Relaxed structures from a DFT study of NH3 adsorbed on Mo(110) precovered with 1.7 (Cp) per nm²

They can include metastable forms and reference structures, such as a clean host or a free molecule. Learned potentials proposed many of the starting structures, and made any amorphous part.

A slab (C15H18Mo100N), relaxed in rev-vdW-DF2 with the first 50 atoms held:
134
Lattice="13.6343 0 0 -4.5448 12.8545 0 0 0 22.5" pbc="T T F"
Mo 0 0 6
Mo 2.727 0 6
Mo 5.454 0 6
Mo 8.181 0 6
Mo 10.907 0 6
Mo -0.909 2.571 6
Mo 1.818 2.571 6
Mo 4.545 2.571 6
Mo 7.272 2.571 6
Mo 9.998 2.571 6
Mo -1.818 5.142 6
Mo 0.909 5.142 6
Mo 3.636 5.142 6
Mo 6.363 5.142 6
Mo 9.089 5.142 6
Mo -2.727 7.713 6
Mo 0 7.713 6
Mo 2.727 7.713 6
Mo 5.454 7.713 6
Mo 8.181 7.713 6
Mo -3.636 10.284 6
Mo -0.909 10.284 6
Mo 1.818 10.284 6
Mo 4.545 10.284 6
Mo 7.272 10.284 6
Mo 0.909 1.286 8.226
Mo 3.636 1.286 8.226
Mo 6.363 1.286 8.226
Mo 9.089 1.286 8.226
Mo 11.816 1.286 8.226
Mo 0 3.856 8.226
Mo 2.727 3.856 8.226
Mo 5.454 3.856 8.226
Mo 8.181 3.856 8.226
Mo 10.907 3.856 8.226
Mo -0.909 6.427 8.226
Mo 1.818 6.427 8.226
Mo 4.545 6.427 8.226
Mo 7.272 6.427 8.226
Mo 9.999 6.427 8.226
Mo -1.818 8.998 8.226
Mo 0.909 8.998 8.226
Mo 3.636 8.998 8.226
Mo 6.363 8.998 8.226
Mo 9.089 8.998 8.226
Mo -2.727 11.569 8.226
Mo 0 11.569 8.226
Mo 2.727 11.569 8.226
Mo 5.454 11.569 8.226
Mo 8.181 11.569 8.226
Mo 5.462 0.022 10.437
Mo -0.9 2.574 10.434
Mo 7.301 2.574 10.436
Mo 3.628 5.141 10.449
Mo 9.082 5.136 10.436
Mo -2.722 7.73 10.445
Mo 2.74 7.708 10.438
Mo -0.903 10.293 10.41
Mo 4.521 10.284 10.43
Mo 6.36 12.835 10.444
Mo 8.183 0.001 10.455
Mo 13.614 0.016 10.455
Mo 1.835 2.556 10.467
Mo 4.538 2.584 10.462
Mo 10.02 2.562 10.475
Mo 0.91 5.13 10.471
Mo 6.354 5.145 10.467
Mo 11.803 5.157 10.479
Mo 0.008 7.712 10.457
Mo 5.455 7.718 10.451
Mo 8.195 7.704 10.47
Mo 1.801 10.288 10.474
Mo 7.275 10.272 10.46
Mo 9.984 10.302 10.463
Mo -1.811 12.84 10.464
Mo 10.914 3.865 12.546
Mo -2.782 11.593 12.536
Mo 0.927 1.289 12.559
Mo 6.354 1.265 12.616
Mo 8.174 3.849 12.558
Mo 0.006 3.859 12.553
Mo 5.44 3.886 12.561
Mo 1.82 6.436 12.583
Mo 4.525 6.435 12.601
Mo 7.228 6.423 12.569
Mo 0.938 8.934 12.552
Mo -1.838 8.966 12.577
Mo 3.64 8.979 12.569
Mo 6.359 8.967 12.57
Mo 5.45 11.581 12.608
Mo 3.674 1.277 12.688
Mo 9.13 1.265 12.666
Mo 11.843 1.312 12.707
Mo 2.758 3.855 12.737
Mo 9.964 6.398 12.713
Mo -0.913 6.461 12.714
Mo 9.115 9.008 12.702
Mo -0.032 11.522 12.668
Mo 2.687 11.583 12.662
Mo 8.136 11.558 12.708
C 6.428 0.144 14.644
C 5.182 0.99 14.635
C -1.68 7.892 14.643
C -2.908 8.764 14.636
C 6.595 11.815 14.648
C 4.04 0.041 14.716
C 1.431 11.588 14.728
C 5.354 12.664 14.655
C 10.356 1.216 14.755
C -2.165 6.496 14.758
C 9.565 7.849 14.76
C 7.738 12.753 14.758
C 11.787 1.243 14.946
C 10.036 6.496 14.948
C -0.004 11.55 14.901
N 2.685 3.995 15.039
H 3.064 0.322 15.123
H 2.058 10.787 15.135
H 9.728 2.019 15.154
H -1.549 5.692 15.175
H -0.818 8.21 15.239
H 8.602 8.165 15.174
H -2.893 9.688 15.224
H 6.592 10.895 15.239
H 8.709 12.454 15.165
H 7.256 0.475 15.277
H 5.184 1.89 15.259
H 1.876 4.568 15.303
H 4.516 12.33 15.273
H 12.337 2.049 15.427
H 3.53 4.459 15.389
H 9.472 5.707 15.442
H -0.549 10.748 15.399
H 2.59 3.077 15.485

A slab (C15H18Mo100N), relaxed in rev-vdW-DF2 with the first 50 atoms held:
134
Lattice="13.6343 0 0 -4.5448 12.8545 0 0 0 22.5" pbc="T T F"
Mo 0 0 6
Mo 2.727 0 6
Mo 5.454 0 6
Mo 8.181 0 6
Mo 10.907 0 6
Mo -0.909 2.571 6
Mo 1.818 2.571 6
Mo 4.545 2.571 6
Mo 7.272 2.571 6
Mo 9.998 2.571 6
Mo -1.818 5.142 6
Mo 0.909 5.142 6
Mo 3.636 5.142 6
Mo 6.363 5.142 6
Mo 9.089 5.142 6
Mo -2.727 7.713 6
Mo 0 7.713 6
Mo 2.727 7.713 6
Mo 5.454 7.713 6
Mo 8.181 7.713 6
Mo -3.636 10.284 6
Mo -0.909 10.284 6
Mo 1.818 10.284 6
Mo 4.545 10.284 6
Mo 7.272 10.284 6
Mo 0.909 1.286 8.226
Mo 3.636 1.286 8.226
Mo 6.363 1.286 8.226
Mo 9.089 1.286 8.226
Mo 11.816 1.286 8.226
Mo 0 3.856 8.226
Mo 2.727 3.856 8.226
Mo 5.454 3.856 8.226
Mo 8.181 3.856 8.226
Mo 10.907 3.856 8.226
Mo -0.909 6.427 8.226
Mo 1.818 6.427 8.226
Mo 4.545 6.427 8.226
Mo 7.272 6.427 8.226
Mo 9.999 6.427 8.226
Mo -1.818 8.998 8.226
Mo 0.909 8.998 8.226
Mo 3.636 8.998 8.226
Mo 6.363 8.998 8.226
Mo 9.089 8.998 8.226
Mo -2.727 11.569 8.226
Mo 0 11.569 8.226
Mo 2.727 11.569 8.226
Mo 5.454 11.569 8.226
Mo 8.181 11.569 8.226
Mo 2.751 -0.001 10.43
Mo 1.813 2.561 10.449
Mo 4.517 2.588 10.446
Mo 9.992 2.554 10.445
Mo -1.806 5.148 10.434
Mo 3.647 5.142 10.446
Mo -0.031 7.705 10.439
Mo 8.172 7.711 10.435
Mo -3.632 10.304 10.444
Mo 1.808 10.265 10.439
Mo 3.631 12.843 10.41
Mo -0.001 0.013 10.462
Mo 5.471 0 10.472
Mo 7.261 2.57 10.457
Mo 12.709 2.578 10.471
Mo 0.933 5.128 10.474
Mo 6.38 5.144 10.463
Mo 9.107 5.129 10.48
Mo 2.719 7.708 10.456
Mo 5.438 7.725 10.463
Mo 10.886 7.722 10.474
Mo -0.91 10.281 10.457
Mo 4.536 10.295 10.466
Mo 7.294 10.272 10.452
Mo 6.378 12.836 10.464
Mo 6.33 1.351 12.547
Mo 9.992 6.417 12.545
Mo 5.505 11.541 12.537
Mo 0.907 1.302 12.568
Mo 3.625 1.297 12.554
Mo 9.109 1.315 12.577
Mo 0.04 3.854 12.554
Mo 5.46 3.877 12.586
Mo -0.893 6.43 12.557
Mo 1.854 6.418 12.563
Mo 4.533 6.445 12.598
Mo 7.262 6.415 12.569
Mo 0.918 9.021 12.621
Mo 6.332 8.986 12.559
Mo -2.725 11.55 12.615
Mo 11.787 1.274 12.706
Mo 8.188 3.817 12.713
Mo 2.756 3.858 12.733
Mo 10.941 3.884 12.712
Mo -1.858 9.022 12.67
Mo 3.591 8.996 12.709
Mo 9.055 8.971 12.698
Mo 0.04 11.558 12.662
Mo 2.76 11.611 12.67
Mo 8.226 11.58 12.711
C 10.171 1.521 14.637
C 8.94 2.389 14.644
C 2.088 9.3 14.645
C 0.846 10.15 14.646
C -3.87 11.301 14.646
C 3.234 10.239 14.733
C -2.633 10.442 14.653
C 1.306 11.559 14.726
C 11.329 2.44 14.758
C 9.419 3.786 14.763
C -3.102 9.039 14.752
C 8.614 10.37 14.752
C 10.854 3.792 14.948
C 9.101 9.022 14.939
C 2.74 11.589 14.904
N 2.775 3.91 15.029
H 4.203 9.944 15.145
H 0.682 12.366 15.123
H 10.158 0.599 15.229
H 8.077 2.069 15.235
H 12.292 2.125 15.173
H 8.8 4.587 15.179
H -2.479 8.233 15.153
H 7.645 10.672 15.161
H -3.863 12.216 15.247
H 2.091 8.393 15.257
H 0.016 9.825 15.28
H -1.796 10.77 15.276
H 2.743 2.963 15.42
H 1.956 4.432 15.36
H 3.622 4.384 15.363
H 11.414 4.583 15.442
H 8.541 8.219 15.413
H 3.288 12.392 15.396

A slab (C15H18Mo100N), relaxed in rev-vdW-DF2 with the first 50 atoms held:
134
Lattice="13.6343 0 0 -4.5448 12.8545 0 0 0 22.5" pbc="T T F"
Mo 0 0 6
Mo 2.727 0 6
Mo 5.454 0 6
Mo 8.181 0 6
Mo 10.907 0 6
Mo -0.909 2.571 6
Mo 1.818 2.571 6
Mo 4.545 2.571 6
Mo 7.272 2.571 6
Mo 9.998 2.571 6
Mo -1.818 5.142 6
Mo 0.909 5.142 6
Mo 3.636 5.142 6
Mo 6.363 5.142 6
Mo 9.089 5.142 6
Mo -2.727 7.713 6
Mo 0 7.713 6
Mo 2.727 7.713 6
Mo 5.454 7.713 6
Mo 8.181 7.713 6
Mo -3.636 10.284 6
Mo -0.909 10.284 6
Mo 1.818 10.284 6
Mo 4.545 10.284 6
Mo 7.272 10.284 6
Mo 0.909 1.286 8.226
Mo 3.636 1.286 8.226
Mo 6.363 1.286 8.226
Mo 9.089 1.286 8.226
Mo 11.816 1.286 8.226
Mo 0 3.856 8.226
Mo 2.727 3.856 8.226
Mo 5.454 3.856 8.226
Mo 8.181 3.856 8.226
Mo 10.907 3.856 8.226
Mo -0.909 6.427 8.226
Mo 1.818 6.427 8.226
Mo 4.545 6.427 8.226
Mo 7.272 6.427 8.226
Mo 9.999 6.427 8.226
Mo -1.818 8.998 8.226
Mo 0.909 8.998 8.226
Mo 3.636 8.998 8.226
Mo 6.363 8.998 8.226
Mo 9.089 8.998 8.226
Mo -2.727 11.569 8.226
Mo 0 11.569 8.226
Mo 2.727 11.569 8.226
Mo 5.454 11.569 8.226
Mo 8.181 11.569 8.226
Mo 8.188 0.022 10.44
Mo 1.831 2.578 10.437
Mo 10.027 2.575 10.439
Mo 11.804 5.137 10.437
Mo 0.007 7.732 10.443
Mo 5.461 7.708 10.437
Mo 1.822 10.294 10.41
Mo 7.245 10.28 10.429
Mo 9.087 12.834 10.443
Mo 2.704 0.011 10.453
Mo 10.909 0 10.459
Mo -0.886 2.56 10.477
Mo 4.561 2.556 10.461
Mo 7.282 2.579 10.454
Mo 3.619 5.142 10.47
Mo 9.081 5.141 10.465
Mo 0.891 5.152 10.48
Mo 6.34 5.156 10.457
Mo -2.711 7.703 10.47
Mo 2.747 7.703 10.465
Mo 8.186 7.723 10.451
Mo -3.631 10.272 10.462
Mo -0.923 10.303 10.462
Mo 4.529 10.287 10.475
Mo 0.92 12.842 10.465
Mo 0.004 3.861 12.543
Mo 3.677 8.94 12.54
Mo -0.052 11.596 12.541
Mo 3.668 1.293 12.554
Mo 9.08 1.264 12.621
Mo 2.732 3.849 12.57
Mo 5.478 3.835 12.578
Mo 10.899 3.848 12.558
Mo 8.153 3.876 12.581
Mo 7.264 6.43 12.578
Mo 9.954 6.42 12.575
Mo 0.891 8.968 12.574
Mo 6.376 8.989 12.571
Mo 9.088 8.967 12.568
Mo 8.177 11.58 12.615
Mo 0.941 1.31 12.707
Mo 6.407 1.289 12.713
Mo 11.855 1.264 12.667
Mo -0.945 6.399 12.712
Mo 4.537 6.431 12.739
Mo 1.804 6.454 12.696
Mo -1.792 9.009 12.707
Mo 2.694 11.529 12.669
Mo -2.771 11.556 12.707
Mo 5.413 11.58 12.661
C 1.046 7.89 14.635
C -0.181 8.765 14.634
C 9.326 11.82 14.649
C 6.769 0.056 14.738
C 9.155 0.148 14.651
C 7.913 0.996 14.651
C 0.555 6.493 14.745
C 4.152 11.594 14.729
C 8.085 12.671 14.656
C 13.091 1.222 14.755
C -1.345 7.854 14.758
C -3.163 12.756 14.757
C 0.887 1.246 14.946
C -0.879 6.498 14.944
C 2.718 11.561 14.906
N 4.76 6.269 15.03
H 4.78 10.789 15.126
H 5.798 0.349 15.15
H 12.463 2.026 15.154
H 1.161 5.682 15.164
H -2.305 8.172 15.176
H 1.9 8.209 15.242
H -0.161 9.687 15.226
H 9.322 10.9 15.241
H -2.192 12.458 15.164
H 9.987 0.473 15.281
H 7.908 1.906 15.257
H 5.573 5.682 15.252
H 7.248 12.339 15.276
H 1.442 2.05 15.424
H -1.441 5.713 15.447
H 4.916 7.197 15.437
H 2.171 10.757 15.396
H 3.934 5.843 15.462

A slab (C15H18Mo100N), relaxed in rev-vdW-DF2 with the first 50 atoms held:
134
Lattice="13.6343 0 0 -4.5448 12.8545 0 0 0 22.5" pbc="T T F"
Mo 0 0 6
Mo 2.727 0 6
Mo 5.454 0 6
Mo 8.181 0 6
Mo 10.907 0 6
Mo -0.909 2.571 6
Mo 1.818 2.571 6
Mo 4.545 2.571 6
Mo 7.272 2.571 6
Mo 9.998 2.571 6
Mo -1.818 5.142 6
Mo 0.909 5.142 6
Mo 3.636 5.142 6
Mo 6.363 5.142 6
Mo 9.089 5.142 6
Mo -2.727 7.713 6
Mo 0 7.713 6
Mo 2.727 7.713 6
Mo 5.454 7.713 6
Mo 8.181 7.713 6
Mo -3.636 10.284 6
Mo -0.909 10.284 6
Mo 1.818 10.284 6
Mo 4.545 10.284 6
Mo 7.272 10.284 6
Mo 0.909 1.286 8.226
Mo 3.636 1.286 8.226
Mo 6.363 1.286 8.226
Mo 9.089 1.286 8.226
Mo 11.816 1.286 8.226
Mo 0 3.856 8.226
Mo 2.727 3.856 8.226
Mo 5.454 3.856 8.226
Mo 8.181 3.856 8.226
Mo 10.907 3.856 8.226
Mo -0.909 6.427 8.226
Mo 1.818 6.427 8.226
Mo 4.545 6.427 8.226
Mo 7.272 6.427 8.226
Mo 9.999 6.427 8.226
Mo -1.818 8.998 8.226
Mo 0.909 8.998 8.226
Mo 3.636 8.998 8.226
Mo 6.363 8.998 8.226
Mo 9.089 8.998 8.226
Mo -2.727 11.569 8.226
Mo 0 11.569 8.226
Mo 2.727 11.569 8.226
Mo 5.454 11.569 8.226
Mo 8.181 11.569 8.226
Mo 10.911 0.007 10.432
Mo 7.264 2.549 10.427
Mo 4.551 2.581 10.443
Mo 0.905 5.136 10.425
Mo 9.074 5.131 10.444
Mo -2.719 7.722 10.443
Mo 2.738 7.728 10.446
Mo 4.552 10.296 10.415
Mo 9.981 10.269 10.427
Mo -1.823 12.836 10.444
Mo 5.438 0.011 10.466
Mo 13.63 0.003 10.453
Mo -0.906 2.575 10.471
Mo 1.832 2.561 10.477
Mo 10.003 2.568 10.453
Mo 6.344 5.142 10.464
Mo 3.615 5.157 10.473
Mo 11.803 5.152 10.477
Mo 0.021 7.698 10.473
Mo 5.468 7.707 10.459
Mo 8.197 7.702 10.466
Mo -0.902 10.266 10.464
Mo 1.807 10.295 10.459
Mo 7.249 10.295 10.464
Mo 3.654 12.838 10.463
Mo 2.719 3.859 12.545
Mo 5.44 3.858 12.549
Mo -0.904 6.42 12.545
Mo -1.812 8.986 12.548
Mo 6.384 8.997 12.546
Mo 2.72 11.588 12.547
Mo 6.413 1.296 12.553
Mo 9.139 1.278 12.56
Mo 11.825 1.299 12.604
Mo -0.003 3.852 12.56
Mo 8.198 3.872 12.603
Mo 3.617 8.972 12.598
Mo 9.082 9.049 12.554
Mo -2.717 11.591 12.603
Mo 8.159 11.613 12.557
Mo 0.924 1.242 12.718
Mo 3.665 1.309 12.706
Mo 10.861 3.856 12.719
Mo 1.798 6.398 12.704
Mo 7.272 6.401 12.708
Mo 4.548 6.471 12.712
Mo 10.01 6.462 12.707
Mo 0.948 9.016 12.713
Mo -0.025 11.561 12.708
Mo 5.453 11.572 12.699
C 8.066 4.98 14.644
C 3.759 7.868 14.647
C 2.526 8.738 14.647
C -1.627 11.837 14.644
C 9.303 4.12 14.654
C -2.851 12.716 14.653
C 2.186 1.255 14.76
C 10.452 5.049 14.761
C 8.533 6.383 14.752
C 3.279 6.469 14.757
C 1.369 7.817 14.757
C -0.461 12.746 14.752
C 3.622 1.248 14.94
C 9.967 6.401 14.94
C 1.846 6.465 14.943
N 5.502 11.569 15
H 1.577 2.063 15.177
H 7.206 4.653 15.237
H 11.417 4.744 15.178
H 3.896 5.665 15.17
H 7.909 7.186 15.156
H 0.404 8.129 15.17
H -1.649 10.918 15.237
H 0.504 12.425 15.157
H 9.294 3.205 15.253
H 4.616 8.182 15.252
H 2.534 9.65 15.253
H 6.042 10.77 15.348
H -3.71 12.403 15.253
H 5.963 12.433 15.31
H 4.191 2.035 15.432
H 1.283 5.669 15.427
H 10.518 7.199 15.433
H 4.56 11.536 15.402
